Relaxed structures: Fm-3m HfN(100) on Fm-3m HfC(100)

1 cell of HfN(100) on 1 of HfC(100), with [01-1] along [011]; the film is strained by +2.6% and +2.6% in the plane and −0.6% along its normal. The learned potential PET-MAD placed the film on the substrate, for up to three pairs of terminations. DFT then relaxed up to 6 Å on each side of the interface, with the rest of the substrate held and the rest of the film rigid, and the same atoms of each slab alone.

The strained slab of Fm-3m HfN(100) alone (6 Hf and 6 N atoms), relaxed in r2SCAN+rVV10:
12
Lattice="3.2753 0 0 0 3.2753 0 0 0 25.6" pbc="T T F"
N 0.004 0.003 7.184
Hf 1.642 1.641 7.348
N 1.641 1.641 9.421
Hf 0.004 0.004 9.517
N 0.003 0.004 11.744
Hf 1.641 1.641 11.654
Hf 0.003 0.004 13.914
N 1.641 1.642 13.914
Hf 1.644 1.641 16.149
N 0.007 0.004 16.177
Hf 0.008 0.004 18.289
N 1.648 1.641 18.467
